Relaxed point defects in HfNiP (Pnma)

Each is one defect in a periodic cell, named by the atoms that it adds and removes. Nearby atoms may have rearranged, and its site needn't be the most stable one. Unless it was free, the lattice is the bulk crystal's, which may come from another functional.

One interstitial He atom (HeHf16Ni16P16), relaxed in r2SCAN with the lattice free:
49
Lattice="6.3107 0 7.0941 6.321 0 -7.1032 -6.3158 7.4085 0.0046" pbc="T T T"
P 4.539 2.765 -6.353
Hf 6.401 0.95 -5.803
Hf 3.238 4.505 -4.912
P 1.284 6.482 -4.344
Ni 5.314 2.779 -4.048
Ni -1.014 6.482 -4.02
Ni 7.311 0.927 -3.079
Ni 0.995 4.629 -3.075
P 4.91 0.937 -2.781
P -1.406 4.619 -2.777
P 4.921 4.619 -2.773
Hf 3.026 2.775 -2.25
Hf -3.252 6.482 -2.21
Hf 3.011 6.482 -2.179
Hf -0.122 2.788 -1.314
Hf 6.193 2.769 -1.318
Hf -0.111 6.482 -1.329
P 1.759 0.924 -0.765
P 8.064 0.924 -0.78
P 1.748 4.632 -0.775
Ni 4.144 0.947 -0.518
Ni 10.458 0.915 -0.519
Ni -2.172 4.609 -0.513
Ni 4.142 4.642 -0.514
Ni 2.098 2.799 0.483
Ni 8.414 2.757 0.478
Ni 2.147 6.482 0.498
Ni -4.139 6.482 0.577
P 4.534 2.791 0.746
P -1.784 6.482 0.679
P 4.534 6.482 0.771
Hf 6.387 0.902 1.305
Hf 6.396 4.606 1.295
Hf 0.071 4.654 1.309
Hf 9.587 0.948 2.223
Hf 3.233 1.051 2.187
Hf 3.271 4.608 2.228
P 1.494 6.482 2.743
P 1.355 2.8 2.771
P 7.671 2.756 2.766
He -2.672 6.482 2.964
Ni 5.308 2.778 3.051
Ni -0.621 6.482 3.275
Ni 7.338 0.92 4.047
Ni 1.022 4.636 4.051
P 4.916 0.938 4.325
Hf 3.021 2.782 4.849
Hf -0.096 6.482 5.843
P 1.754 4.632 6.334
